Relaxed structures: amorphous SiO2/HfO2 with an oxide layer of 75% Ra and 25% Zr

Each slab has the added oxide between SiO2 below and HfO2 above. Learned potentials melted, quenched and relaxed it. DFT then relaxed only its middle, for up to 12 steps.

A slab (Hf24O106Ra6Si24Zr2), relaxed in r2SCAN:
162
Lattice="10.5 0 0 0 10.5 0 0 0 30" pbc="T T F"
O 10.209 9.089 5.399
O 7.659 10.104 5.389
O 9.969 1.146 5.486
O 5.818 1.536 5.503
O 5.078 9.391 5.463
O 4.571 6.675 5.58
O 2.568 8.235 5.599
O 1.618 2.688 5.749
Si 9.177 10.267 5.919
Si 6.171 0 5.965
O 4.926 4.071 5.95
O 2.42 5.132 5.99
O 7.561 3.459 6.138
Si 4.148 8.184 6.053
Si 1.2 8.951 6.113
O 1.77 10.483 6.125
Si 0.911 1.338 6.255
Si 6.017 2.934 6.343
Si 4.015 5.354 6.368
Si 1.333 4.062 6.584
O 10.188 4.301 6.59
Si 8.727 3.839 7.228
O 0.701 8.116 7.417
O 6.209 0.022 7.595
O 9.097 10.41 7.559
O 4.386 8.223 7.676
O 0.667 1.459 7.855
O 5.759 2.565 7.913
O 4.184 5.686 7.977
O 1.819 3.884 8.105
O 8.077 5.046 8.089
O 8.884 2.545 8.201
Si 9.695 1.157 8.445
Si 5.887 1.155 8.704
Si 4.749 7.035 8.736
O 6.361 6.863 8.946
O 1.319 6.246 9.03
Si 0.97 7.788 8.952
Si 1.177 4.695 9.371
O 4.465 0.981 9.454
O 10.107 4.39 9.653
Si 8.559 4.903 9.663
O 10.109 8.183 9.678
O 2.082 8.654 9.7
O 9.782 0.394 9.88
O 7.017 1.329 9.905
O 4.022 7.075 10.179
Si 7.222 7.385 10.264
O 7.82 8.922 10.251
O 7.643 3.849 10.448
O 8.439 6.327 10.378
Si 9.37 9.346 10.471
O 2.035 0.891 10.578
Si 3.603 0.546 10.748
O 1.911 4.385 10.731
Si 3.11 8.219 10.885
O 4.023 9.518 11.04
Si 7.568 2.362 11.086
O 6.371 7.323 11.603
Zr 0.414 1.137 11.746
O 8.996 1.98 11.744
O 4.019 3.661 11.879
O 10.01 9.591 11.933
O 4.105 1.176 12.181
Si 2.461 4.015 12.186
O 6.446 2.46 12.277
O 2.43 7.818 12.3
Si 4.887 2.545 12.652
O 1.614 2.704 12.717
Si 6.136 6.864 13.131
O 5.183 5.569 13.244
O 1.264 0.258 13.269
O 2.308 5.146 13.314
O 5.172 7.99 13.832
Zr 0.842 8.691 13.778
O 7.511 6.551 13.893
Hf 3.553 6.67 13.947
O 4.546 2.477 14.235
O 9.948 7.349 14.214
Hf 2.688 1.436 14.254
O 2.124 7.704 15.003
O 3.264 10.239 14.98
Si 8.553 7.065 15.068
O 0.586 9.66 15.479
O 4.002 5.939 15.713
O 7.99 8.413 15.735
O 1.861 2.3 15.762
Ra 0.744 4.948 15.774
Ra 5.7 9.748 15.915
Ra 6.248 4.235 15.982
O 8.752 5.803 16.065
Hf 2.281 9.446 16.617
Ra 9.223 10.368 16.938
O 7.72 2.073 16.981
O 3.697 8.24 17.274
O 3.273 0.517 17.455
O 3.38 4.128 17.475
Hf 3.678 6.213 17.621
Hf 2.563 2.382 17.776
O 1.673 6.14 18.311
O 0.699 2.619 18.403
O 5.542 6.062 18.383
O 1.016 9.637 18.385
O 6.756 10.339 18.549
O 5.739 3.006 18.726
Hf 7.385 1.995 18.855
O 8.7 3.353 19.602
O 3.238 2.104 19.709
O 8.951 8.64 19.752
O 9.034 0.722 19.913
O 3.572 7.317 19.862
Ra 3.764 9.983 19.909
Ra 8.742 5.974 19.998
Hf 0.125 9.68 20.14
Hf 10.436 2.626 20.204
Hf 1.96 6.154 20.225
Hf 5.228 6.338 20.319
Hf 7.411 9.812 20.276
Hf 4.699 3.158 20.384
O 3.637 4.878 20.405
O 6.309 1.081 20.821
O 0.779 4.501 20.767
O 1.051 7.953 20.822
O 6.354 8.043 20.779
O 0.972 0.923 20.856
O 6.249 4.646 20.883
O 4.901 2.78 22.481
O 10.151 2.778 22.477
O 4.904 6.278 22.48
O 10.156 6.281 22.479
O 4.904 9.781 22.481
O 10.154 9.782 22.48
O 2.179 2.78 22.679
O 7.43 2.779 22.676
O 2.183 6.278 22.677
O 7.432 6.279 22.674
O 2.182 9.78 22.677
O 7.431 9.78 22.683
Hf 1.069 1.028 22.962
Hf 6.319 1.029 22.966
Hf 1.069 4.529 22.963
Hf 6.318 4.529 22.963
Hf 1.071 8.029 22.963
Hf 6.32 8.029 22.965
Hf 3.654 2.779 24.068
Hf 8.906 2.778 24.064
Hf 3.656 6.277 24.067
Hf 8.905 6.278 24.064
Hf 3.656 9.779 24.066
Hf 8.908 9.778 24.068
O 4.952 1.031 24.439
O 10.204 1.03 24.436
O 4.952 4.528 24.437
O 10.201 4.529 24.434
O 4.953 8.027 24.437
O 10.203 8.03 24.435
O 2.511 1.03 24.49
O 7.762 1.031 24.492
O 2.51 4.53 24.492
O 7.76 4.529 24.487
O 2.512 8.03 24.489
O 7.762 8.026 24.491

A slab (Hf24O106Ra6Si24Zr2), relaxed in r2SCAN:
162
Lattice="10.5 0 0 0 10.5 0 0 0 31" pbc="T T F"
O 7.376 3.233 5.492
O 6.539 0.26 5.901
Si 7.037 1.801 6.278
O 9.09 5.178 6.393
O 6.461 5.6 6.447
Si 7.638 4.477 6.534
O 8.537 1.467 6.805
O 4.227 7.091 6.906
O 10.352 9.984 6.862
O 5.668 2.308 7.018
O 6.605 8.215 6.965
O 0.634 2.072 7.086
O 10.481 7.232 7.121
Si 6.073 9.755 7.117
Si 5.798 6.813 7.276
O 4.453 9.65 7.254
Si 9.944 0.983 7.392
O 2.06 8.692 7.388
O 3.15 3.108 7.483
O 0.946 4.693 7.494
Si 10.15 5.696 7.518
Si 0.469 8.68 7.638
Si 3.575 8.362 7.724
Si 1.544 3.213 7.824
O 7.687 3.846 8.032
Si 4.573 2.698 8.143
O 6.627 10.364 8.533
O 5.784 6.479 8.883
O 9.738 0.863 8.993
O 9.519 5.755 9.011
O 4.537 1.378 9.099
O 5.279 3.87 9.058
O 0.088 8.867 9.22
O 3.736 7.984 9.313
O 1.504 2.949 9.411
Si 6.876 3.673 9.416
Si 5.978 0.838 9.665
O 7.01 2.103 9.887
Si 10.345 10.255 10.04
Si 4.768 6.99 10.062
O 7.455 4.781 10.436
Si 8.841 5.676 10.483
O 1.204 0.48 10.574
O 3.924 5.702 10.591
Si 1.702 2.027 10.758
O 8.621 7.212 10.957
O 5.513 0.236 11.076
O 3.243 2.027 11.296
O 5.339 7.74 11.335
O 9.396 9.792 11.285
O 9.729 4.872 11.537
O 1.736 5.089 11.764
O 0.766 2.692 11.902
Si 3.299 5.154 11.94
Si 4.497 1.246 12.04
Si 8.723 8.438 12.005
Si 0.451 4.242 12.385
O 7.257 9.097 12.365
O 5.691 2.197 12.53
Si 6.026 7.98 12.818
Zr 7.333 0.825 13.047
O 3.936 0.267 13.139
O 8.481 2.217 13.244
O 4.059 4.802 13.207
O 6.789 6.708 13.297
O 9.473 8.043 13.375
O 5.038 8.725 13.848
O 0.303 4.306 13.94
Ra 6.565 4.294 13.977
O 8.693 10.295 14.474
Si 4.648 10.201 14.618
O 6.126 0.597 14.668
Ra 0.386 1.482 14.769
Si 9.202 8.767 14.874
O 3.418 0.535 15.435
O 7.899 8.269 15.742
O 0.009 8.606 15.76
Ra 10.267 5.691 16.056
O 5.135 9.578 16.208
O 5.293 5.002 16.292
Zr 7.296 10.233 16.462
O 7.064 3.095 16.623
O 10.162 3.071 16.607
O 8.888 0.772 17.101
Hf 4.216 0.728 17.25
Si 5.672 3.763 17.228
O 4.353 2.786 17.367
Ra 5.724 7.28 17.442
Hf 8.67 2.701 17.757
O 6.123 0.79 17.855
O 9.117 4.662 18.337
O 7.359 9.225 18.265
O 3.072 10.063 18.315
O 6.099 4.312 18.717
Ra 10.109 9.534 18.861
Ra 2.983 4.523 19.261
O 8.064 1.551 19.738
O 0.968 6.414 19.806
Hf 6.572 10.444 19.77
O 4.699 1.189 20.045
O 4.918 6.295 20.033
O 1.432 0.754 20.096
Hf 9.89 5.101 20.099
O 8.231 6.563 20.127
O 0.589 3.516 20.321
Hf 3.224 10.232 20.287
Hf 6.686 5.159 20.446
O 5.084 9.102 20.432
O 7.81 9.31 20.845
O 8.4 4.05 20.943
O 2.725 8.473 21.113
O 3.037 3.198 21.406
Hf 1.28 2.066 21.523
O 6.097 3.534 21.48
O 10.255 8.533 21.458
Hf 8.094 2.219 21.632
Hf 1.226 7.206 21.64
Hf 4.572 7.434 21.581
Hf 4.679 2.202 21.805
Hf 8.444 7.765 21.762
O 6.493 0.946 22.021
O 3.038 0.748 22.123
O 9.902 1.434 22.089
O 10.012 6.019 22.079
O 3.012 6.162 22.086
O 6.469 6.528 22.084
O 1.226 4.294 23.693
O 4.721 4.294 23.692
O 8.223 4.299 23.687
O 1.221 9.545 23.69
O 4.729 9.546 23.688
O 8.22 9.547 23.69
O 1.222 1.57 23.89
O 4.726 1.57 23.883
O 8.224 1.575 23.874
O 1.226 6.819 23.885
O 4.723 6.822 23.881
O 8.223 6.822 23.883
Hf 2.973 0.457 24.173
Hf 6.476 0.454 24.172
Hf 9.971 0.457 24.174
Hf 2.974 5.705 24.177
Hf 6.472 5.706 24.172
Hf 9.973 5.708 24.173
Hf 1.223 3.043 25.277
Hf 4.725 3.039 25.274
Hf 8.223 3.041 25.269
Hf 1.224 8.291 25.273
Hf 4.725 8.291 25.272
Hf 8.223 8.291 25.274
O 6.472 4.332 25.643
O 9.972 4.335 25.644
O 2.974 9.584 25.642
O 6.473 9.583 25.648
O 9.968 9.584 25.645
O 2.975 1.892 25.7
O 6.478 1.89 25.697
O 9.969 1.893 25.7
O 2.973 4.333 25.651
O 2.975 7.143 25.701
O 6.472 7.141 25.7
O 9.973 7.143 25.699

A slab (Hf24O106Ra6Si24Zr2), relaxed in r2SCAN:
162
Lattice="10.5 0 0 0 10.5 0 0 0 30" pbc="T T F"
O 6.931 1.698 5.206
O 6.355 4.455 5.436
O 7.755 9.486 5.43
O 8.863 3.273 5.555
O 6.727 7.056 5.705
O 9.401 7.14 5.793
Si 7.271 3.165 5.85
Si 6.895 0.259 6.008
O 0.881 2.665 6.043
O 5.298 10.439 6.01
O 4.234 6.1 6.12
Si 8.002 7.991 6.092
Si 5.842 5.8 6.251
O 1.516 6.285 6.259
O 3.029 1.208 6.628
Si 10.006 3.238 6.692
O 3.01 3.944 6.65
Si 2.876 5.554 6.844
Si 10.464 6.344 6.799
Si 2.219 2.569 6.962
O 10.113 4.796 7.138
Si 4.367 0.51 7.213
O 7.133 3.147 7.463
O 7.339 0.576 7.566
O 8.03 8.326 7.677
O 6.109 5.636 7.838
O 9.803 2.257 8.011
O 5.075 1.674 8.116
O 10.271 7.116 8.223
O 4.183 9.731 8.176
Si 6.678 1.872 8.333
O 2.779 5.827 8.444
O 1.797 2.549 8.542
Si 8.895 7.682 8.882
Si 7.118 5.395 9.12
Si 0.363 2.133 9.198
O 8.531 4.547 9.178
O 1.797 9.228 9.243
Si 3.411 9.185 9.496
O 7.736 6.828 9.643
O 0.235 0.67 9.778
O 3.862 7.674 9.8
O 9.572 8.807 9.85
O 6.918 2.068 9.901
Si 2.969 6.306 10.001
Si 0.465 9.606 10.108
O 0.097 3.272 10.302
O 6.274 4.638 10.263
Si 9.315 4.214 10.574
O 1.55 6.761 10.766
O 3.855 10.099 10.789
O 3.669 5.23 10.908
Si 6.716 3.225 11.066
O 9.862 5.539 11.279
O 8.257 3.502 11.577
O 0.821 9.489 11.67
Ra 3.066 2.78 11.884
Si 0.681 6.152 11.99
O 5.684 3.051 12.221
Si 3.966 9.639 12.369
O 0.741 1.576 12.543
Ra 5.416 6.09 12.656
O 3.77 8.108 12.677
Si 1.12 0.085 12.837
O 1.543 5.053 12.823
O 5.369 10.156 13.036
O 2.764 10.486 13.133
O 0.009 7.022 13.229
O 7.79 9.597 14.067
O 0.389 10.041 14.172
Si 2.193 4.926 14.396
Si 6.222 9.809 14.386
O 2.2 3.369 14.611
O 8.955 5.068 14.621
O 3.533 5.775 14.55
Si 10.031 6.234 14.62
Ra 10.151 2.61 14.759
Ra 2.821 8.315 15.188
O 5.695 8.456 15.2
O 0.988 5.741 15.291
Zr 9.393 9.403 15.297
O 5.961 0.375 15.61
O 9.473 7.37 15.643
O 8.831 0.411 16.426
O 0.486 9.424 16.786
Ra 7.277 5.851 16.941
Zr 5.929 9.527 17.114
O 0.21 2.307 17.487
O 7.493 8.377 17.488
O 4.175 8.703 17.595
Hf 10.21 0.381 17.905
Ra 0.558 7.187 18.006
O 2.654 3.14 18.987
O 1.351 0.693 19.225
O 6.084 4.253 19.325
O 8.894 6.615 19.259
O 2.727 6.94 19.35
O 9.429 9.426 19.296
O 6.025 9.556 19.289
O 5.965 1.716 19.423
Hf 0.659 2.818 19.388
O 9.329 4.026 19.368
O 5.952 6.966 19.382
O 9.196 1.5 19.498
Hf 4.305 8.165 19.576
Hf 7.744 8.303 19.659
Hf 4.369 3.081 19.825
Hf 7.686 2.99 19.925
O 0.914 4.634 20.451
O 3.92 9.813 20.704
Hf 5.871 0.374 20.931
Hf 9.469 5.585 20.888
Hf 2.128 0.319 21.031
O 4.116 4.631 21.029
Hf 5.99 5.689 20.976
Hf 2.364 5.891 21.015
Hf 9.446 0.189 21.052
O 7.634 9.733 21.189
O 7.691 4.485 21.301
O 4.148 1.793 21.369
O 0.648 1.883 21.386
O 0.591 6.886 21.438
O 4.253 7.122 21.445
O 7.63 7.055 21.416
O 0.647 9.683 21.428
O 7.553 1.754 21.492
O 9.381 0.647 23.094
O 2.383 0.653 23.097
O 5.886 0.654 23.096
O 2.377 5.902 23.095
O 5.884 5.904 23.092
O 9.387 5.897 23.093
O 2.384 3.178 23.285
O 5.883 3.18 23.283
O 9.383 3.173 23.289
O 2.384 8.428 23.286
O 5.883 8.43 23.284
O 9.385 8.425 23.285
Hf 0.634 2.059 23.577
Hf 4.133 2.063 23.578
Hf 7.632 2.06 23.579
Hf 0.633 7.308 23.579
Hf 4.132 7.314 23.575
Hf 7.632 7.311 23.573
Hf 2.383 4.646 24.677
Hf 5.883 4.647 24.674
Hf 9.383 4.645 24.677
Hf 2.384 9.895 24.678
Hf 5.884 9.896 24.677
Hf 9.383 9.894 24.677
O 0.631 0.685 25.049
O 4.133 0.688 25.048
O 4.131 5.938 25.045
O 7.633 5.939 25.045
O 7.634 0.687 25.053
O 0.634 3.494 25.103
O 4.134 3.497 25.103
O 7.63 3.497 25.103
O 0.63 5.936 25.053
O 0.634 8.744 25.105
O 4.134 8.746 25.105
O 7.632 8.745 25.1

A slab (Hf24O106Ra6Si24Zr2), relaxed in r2SCAN:
162
Lattice="10.5 0 0 0 10.5 0 0 0 30" pbc="T T F"
O 0.493 5.216 5.162
O 2.573 7.153 5.35
O 10.473 7.84 5.605
O 10.097 2.412 5.765
Si 1.056 6.641 5.787
O 5.292 7.533 5.87
O 3.752 9.564 5.902
O 7.954 8.522 6.015
Si 0.107 3.94 6.154
O 7.368 5.939 6.23
Si 3.743 7.962 6.202
O 5.491 1.182 6.368
Si 6.806 7.455 6.485
O 10.063 10.273 6.492
O 2.925 1.389 6.641
Si 9.496 8.738 6.557
Si 4.159 0.345 6.794
O 8.011 1.134 6.902
Si 9.605 1.288 6.874
O 1.523 3.655 6.858
O 6.892 3.44 7.022
O 9.396 4.462 7.092
Si 6.64 1.864 7.299
Si 7.82 4.749 7.255
O 1.114 6.364 7.379
Si 2.595 2.684 7.531
O 3.295 7.754 7.766
O 3.906 3.559 7.851
O 6.683 7.696 8.097
O 9.544 8.254 8.118
O 5.128 5.672 8.319
O 4.412 10.347 8.33
O 10.08 1.79 8.368
Si 2.109 6.927 8.511
O 7.615 5.301 8.773
O 6.284 1.548 8.865
O 2.072 2.208 8.968
Si 4.027 4.717 8.972
Si 6.416 6.373 8.981
O 2.708 5.605 9.208
Si 5.328 0.396 9.524
O 1.266 7.882 9.503
Si 0.553 2.305 9.55
Si 10.122 7.88 9.632
O 0.029 3.704 10.081
O 9.639 6.472 10.181
O 6.101 9.682 10.299
O 4.453 4.119 10.406
O 6.198 6.943 10.478
O 4.52 1.234 10.627
O 0.539 1.254 10.768
O 9.71 8.914 10.855
Si 5.733 8.336 11.157
O 4.135 8.263 11.378
Zr 9.73 4.934 11.476
Si 3.631 4.086 11.825
O 2.605 5.34 11.847
O 8.758 0.632 11.851
Si 3.517 1.243 11.91
O 2.731 2.684 11.868
O 2.652 10.379 11.857
O 7.982 4.667 12.05
Si 10.264 1.357 12.175
Ra 6.774 2.446 12.159
Si 9.447 9.665 12.25
Si 3.132 8.953 12.467
O 1.905 7.881 12.62
O 6.373 8.338 12.642
O 10.202 2.758 12.895
O 4.667 4.081 13.013
O 0.313 5.792 12.995
Si 1.847 6.263 12.958
O 0.217 10.452 12.98
O 4.43 1.267 13.209
O 8.675 8.911 13.469
Si 7.093 9.116 13.909
O 3.823 9.168 13.912
O 6.683 0.157 14.019
O 2.554 6.007 14.373
Ra 5.29 6.156 14.397
Ra 1.638 3.457 14.774
Zr 4.747 0.331 15.026
O 6.655 8.37 15.29
Ra 1.581 8.314 15.579
O 3.616 1.809 15.752
O 3.69 9.811 16.536
O 0.937 0.198 16.568
O 6.06 0.155 16.733
O 4.277 7.12 16.671
O 9.799 7.359 16.889
Ra 8.964 9.977 17.125
Hf 5.471 8.76 17.183
Hf 2.539 0.983 17.254
O 1.73 2.885 17.41
O 1.587 5.556 18.124
Hf 3.268 6.705 18.391
O 7.057 8.547 18.508
Hf 10.306 6.738 18.569
O 1.527 8.008 18.677
O 4.362 5.148 18.893
O 4.408 8.442 18.863
O 3.319 1.011 19.136
Hf 1.267 3.73 19.091
O 9.943 4.701 19.074
Ra 6.019 1.53 19.516
O 0.67 1.657 19.519
O 9.787 8.503 19.618
O 8.348 0.13 20.007
O 8.246 6.512 20.261
Hf 7.828 8.551 20.281
O 8.194 2.997 20.47
O 2.705 3.363 20.507
O 2.957 6.906 20.537
Hf 1.157 8.379 20.646
Hf 2.253 1.152 20.758
Hf 9.529 1.505 20.79
Hf 4.235 4.838 20.83
Hf 4.425 8.38 20.843
Hf 9.035 4.773 20.87
O 2.83 9.693 20.988
O 5.99 9.665 21.093
O 0.354 6.643 21.248
O 0.139 3.317 21.314
O 5.462 3.409 21.273
O 5.457 6.651 21.302
O 0.476 10.382 21.308
O 4.234 1.434 22.916
O 9.484 1.431 22.912
O 4.234 4.938 22.918
O 9.485 4.932 22.908
O 4.233 8.434 22.919
O 9.483 8.431 22.909
O 1.514 1.43 23.115
O 6.763 1.43 23.102
O 1.515 4.929 23.112
O 6.764 4.93 23.103
O 1.514 8.432 23.114
O 6.761 8.428 23.11
Hf 0.401 3.18 23.397
Hf 5.649 3.179 23.393
Hf 0.401 6.68 23.394
Hf 5.647 6.678 23.401
Hf 0.4 10.179 23.397
Hf 5.649 10.18 23.396
Hf 2.988 1.43 24.503
Hf 8.235 1.428 24.494
Hf 2.986 4.93 24.505
Hf 8.237 4.927 24.493
Hf 2.986 8.43 24.505
Hf 8.238 8.427 24.495
O 1.841 3.18 24.929
O 4.284 3.183 24.87
O 7.09 3.178 24.917
O 9.532 3.183 24.868
O 1.841 6.681 24.924
O 4.284 6.681 24.88
O 7.091 6.676 24.923
O 9.533 6.677 24.865
O 1.842 10.181 24.928
O 4.285 10.183 24.874
O 7.092 10.181 24.918
O 9.533 10.176 24.868

A slab (Hf24O106Ra6Si24Zr2), relaxed in r2SCAN:
162
Lattice="10.5 0 0 0 10.5 0 0 0 30" pbc="T T F"
O 1.396 0.926 5.318
O 4.021 1.155 5.36
O 2.792 8.955 5.365
O 6.609 2.054 5.514
O 0.823 3.657 5.624
Si 2.76 0.124 5.778
O 9.337 1.757 5.766
O 4.261 6.503 5.815
O 4.731 3.863 5.888
Si 0.438 2.083 6.008
Si 5.057 2.26 6.046
O 1.676 6.366 6.213
Si 2.963 7.455 6.196
O 9.622 5.495 6.425
Si 7.914 2.068 6.519
Si 0.707 5.04 6.562
Si 5.08 5.308 6.614
O 6.716 5.609 6.626
O 8.079 3.522 7.223
Si 8.201 5.135 7.195
O 2.84 0.066 7.398
O 0.707 1.94 7.59
O 7.493 1.018 7.709
O 5.08 1.998 7.659
O 3.342 8.028 7.673
O 5.368 9.921 7.972
O 1.086 4.467 8.074
O 4.499 5.243 8.143
Si 3.788 9.513 8.166
Si 6.01 0.874 8.388
O 8.447 5.785 8.652
Si 0.792 3.009 8.793
O 8.686 8.281 9.266
O 0.826 8.818 9.463
O 3.389 9.673 9.72
O 9.404 0.205 9.771
O 10.082 2.647 9.798
Si 4.584 5.092 9.784
Si 8.537 6.778 9.848
O 5.915 1.268 9.947
O 2.003 2.873 9.852
Si 9.823 9.175 9.968
O 5.731 3.98 10.098
O 4.839 6.578 10.507
Si 1.944 9.502 10.465
Si 10.34 1.24 10.601
O 3.223 4.8 10.641
O 1.312 0.525 10.689
O 7.278 6.565 10.759
Si 6.13 2.606 10.936
O 9.741 6.625 10.921
O 7.735 2.487 11.281
Si 2.154 3.694 11.266
Si 6.002 7.017 11.563
O 9.886 9 11.621
O 0.818 4.616 11.787
O 6.06 8.649 11.829
O 2.253 8.799 11.841
O 9.877 1.406 12.136
O 5.401 2.464 12.306
Si 9.621 7.552 12.287
Si 8.311 1.614 12.504
O 2.567 2.882 12.525
Ra 3.78 0.615 12.642
O 7.626 0.135 12.766
Ra 2.999 6.563 12.84
O 8.669 5.246 12.916
Si 10.261 5.061 12.955
O 5.889 6.327 13.017
O 8.23 7.948 13.133
Si 7.02 9.153 13.074
O 0.174 6.724 13.259
O 8.346 2.344 13.941
O 10.468 4.148 14.307
Zr 7.439 6.079 14.498
O 6.262 9.15 14.471
Si 9.17 3.343 14.987
O 3.162 7.769 15.052
O 3.915 0.317 15.282
O 7.961 4.336 15.459
O 8.701 7.087 15.678
Zr 4.302 9.063 15.912
Ra 7.653 0.643 16.127
O 9.728 2.382 16.12
O 6.239 6.494 16.138
Ra 1.808 1.553 16.534
Ra 0.861 7.403 16.45
O 6.038 9.138 17.222
Hf 7.544 7.566 17.263
O 8.981 9.077 17.396
O 2.823 9.215 17.387
O 3.108 3.483 17.568
Ra 5.699 4.277 17.652
O 8.093 5.998 18.591
O 7.893 3.127 18.75
O 0.618 5.655 18.809
O 4.156 0.56 18.925
O 0.544 3.082 18.869
O 3.777 5.75 18.854
O 0.685 0.355 18.979
O 7.646 0.437 18.956
O 0.686 8.377 18.967
Hf 2.265 4.353 19.065
Hf 9.429 4.24 19.228
Hf 5.837 9.831 19.153
Hf 2.461 9.501 19.335
Hf 9.476 9.58 19.3
O 7.229 8.328 19.384
O 4.442 8.513 19.66
O 5.776 2.83 20.309
Hf 7.611 1.877 20.402
O 2.531 2.858 20.442
Hf 0.646 1.731 20.479
Hf 4.007 6.762 20.513
Hf 7.751 6.785 20.509
Hf 0.643 6.948 20.466
Hf 4.186 1.716 20.578
O 9.403 8.076 20.691
O 9.4 2.909 20.782
O 2.331 8.031 20.762
O 9.416 0.389 20.933
O 9.382 5.523 20.909
O 5.911 5.976 20.896
O 2.386 0.35 20.98
O 5.9 0.312 20.991
O 2.293 5.526 20.975
O 0.631 1.513 22.628
O 4.141 1.513 22.63
O 7.631 1.514 22.631
O 0.636 6.764 22.628
O 4.139 6.762 22.629
O 7.633 6.764 22.629
O 0.636 4.233 22.817
O 4.138 4.232 22.819
O 7.64 4.234 22.821
O 0.632 9.484 22.831
O 4.135 9.484 22.828
O 7.63 9.482 22.83
Hf 2.383 0.095 23.112
Hf 5.883 0.1 23.117
Hf 9.38 0.096 23.114
Hf 2.387 5.347 23.106
Hf 9.387 5.348 23.107
Hf 5.888 5.35 23.106
Hf 0.634 2.76 24.211
Hf 4.136 2.761 24.213
Hf 7.636 2.762 24.215
Hf 0.632 8.007 24.217
Hf 4.134 8.008 24.217
Hf 7.63 8.008 24.218
O 2.384 1.461 24.584
O 5.884 1.465 24.594
O 9.381 1.462 24.587
O 2.385 3.903 24.631
O 5.886 3.908 24.632
O 9.388 3.906 24.637
O 2.383 6.708 24.584
O 5.885 6.71 24.588
O 9.384 6.71 24.586
O 2.383 9.151 24.64
O 5.881 9.155 24.646
O 9.38 9.152 24.642

A slab (Hf24O106Ra6Si24Zr2), relaxed in r2SCAN:
162
Lattice="10.5 0 0 0 10.5 0 0 0 30" pbc="T T F"
O 1.267 0.123 5.272
O 2.345 2.781 5.444
O 0.49 7.967 5.377
O 6.557 0.323 5.467
O 9.202 10.196 5.513
O 3.813 0.568 5.584
O 9.549 5.747 5.765
Si 0.176 9.542 5.844
Si 2.338 1.19 5.902
O 1.743 5.409 5.929
O 5.148 8.707 5.873
O 7.135 4.186 6.09
Si 5.132 10.328 6.129
O 4.388 4.452 6.157
Si 0.481 6.482 6.162
O 7.004 6.656 6.186
Si 2.765 4.144 6.299
Si 7.849 10.387 6.397
Si 8.097 5.47 6.466
Si 6.256 7.944 6.804
Si 5.749 4.013 6.981
O 7.51 8.94 7.068
O 1.971 1.234 7.485
O 5.652 2.505 7.535
O 0.181 9.492 7.458
O 7.8 0.941 7.659
O 0.517 6.892 7.736
O 5.297 0.058 7.755
O 2.685 3.723 7.87
O 8.501 5.274 8.041
O 5.387 7.601 8.135
Si 6.307 1.23 8.306
O 5.978 4.854 8.371
Si 0.326 8.301 8.527
Si 2.272 2.344 8.615
Si 7.447 4.942 9.183
O 0.707 2.711 9.272
O 9.541 8.122 9.479
O 1.582 8.777 9.451
Si 5.559 7.119 9.739
O 3.289 1.869 9.754
O 6.55 1.355 9.874
O 8.369 3.8 9.905
O 6.95 6.238 9.988
O 4.104 6.487 10.139
Si 9.848 3.012 10.192
O 9.222 1.579 10.588
O 8.077 9.87 10.746
Si 7.766 0.934 10.897
Si 9.183 8.723 10.944
Si 1.627 9.158 11.029
O 5.899 8.073 11.056
Si 3.118 1.511 11.342
O 2.044 5.275 11.255
O 2.373 0.05 11.418
O 10.389 3.811 11.492
Si 3.125 6.474 11.451
O 0.1 9.234 11.584
O 2.439 7.943 11.722
O 8.498 7.623 11.882
O 2.241 2.69 12.009
O 4.538 1.392 12.071
Si 1.362 4.071 12.136
Si 6.909 7.405 12.229
O 7.204 1.295 12.349
O 6.691 5.863 12.61
O 3.888 6.219 12.831
Si 5.811 1.757 13.094
O 5.98 3.349 13.302
O 6.59 8.238 13.607
O 1.148 4.429 13.672
Hf 5.157 5.098 13.811
O 5.58 0.971 14.441
Ra 4.083 9.386 14.389
Ra 8.488 4.526 14.723
O 3.926 4.129 15.038
O 5.998 6.201 15.241
Si 6.894 7.638 15.161
O 8.416 7.222 15.397
Zr 2.021 4.59 15.551
O 2.413 6.407 15.984
O 6.153 8.669 16.126
O 0.009 4.681 16.297
O 3.252 0.101 16.526
Ra 4.947 2.267 16.741
Ra 0.219 7.644 16.763
O 2.018 3.204 17.125
O 7.505 3.456 17.113
O 0.352 10.317 17.22
Ra 4.51 6.896 17.621
Hf 0.146 3.559 17.918
Ra 8.138 10.311 17.909
Zr 2.047 0.204 18.017
O 2.26 8.721 18.715
O 9.29 2.222 18.753
O 9.165 5.073 18.997
O 9.424 8.087 19.042
O 6.439 1.708 19.098
Hf 7.621 3.393 19.073
O 3.963 4.702 19.119
O 6.693 8.223 19.091
O 3.725 1.582 19.169
O 1.146 1.846 19.199
O 1.142 4.693 19.204
O 6.536 5.241 19.188
Hf 7.96 6.683 19.609
Hf 2.701 3.256 19.702
O 4.235 7.143 20.515
Hf 2.721 8.482 20.593
O 4.183 9.902 20.589
O 9.326 10.442 20.615
Hf 5.209 1.485 20.662
Hf 10.262 1.72 20.696
Hf 5.179 4.98 20.728
Hf 10.411 5.037 20.809
Hf 5.757 8.629 20.799
Hf 10.148 8.652 20.854
O 9.222 3.41 20.971
O 6.497 3.37 21.091
O 4.028 3.226 21.193
O 9.238 6.741 21.175
O 1.317 7.048 21.169
O 1.342 9.952 21.169
O 1.286 3.33 21.303
O 6.654 6.761 21.282
O 6.572 10.401 21.288
O 0.125 1.559 22.894
O 5.371 1.565 22.899
O 0.116 5.063 22.897
O 5.368 5.059 22.884
O 0.118 8.554 22.899
O 5.371 8.555 22.892
O 2.649 1.557 23.093
O 7.897 1.562 23.087
O 2.642 5.059 23.086
O 7.895 5.062 23.096
O 2.646 8.557 23.087
O 7.896 8.562 23.1
Hf 1.532 3.308 23.377
Hf 6.781 3.312 23.377
Hf 1.528 6.809 23.381
Hf 6.783 6.811 23.378
Hf 1.533 10.308 23.378
Hf 6.784 10.312 23.383
Hf 4.117 1.559 24.482
Hf 9.368 1.561 24.476
Hf 4.119 5.058 24.469
Hf 9.366 5.06 24.485
Hf 4.117 8.556 24.475
Hf 9.369 8.56 24.486
O 0.161 3.312 24.849
O 5.411 3.315 24.849
O 5.41 6.805 24.845
O 0.162 10.31 24.849
O 2.97 3.31 24.903
O 8.22 3.309 24.906
O 0.16 6.811 24.859
O 2.97 6.808 24.902
O 8.219 6.811 24.911
O 2.971 10.306 24.905
O 5.41 10.308 24.85
O 8.222 10.317 24.911
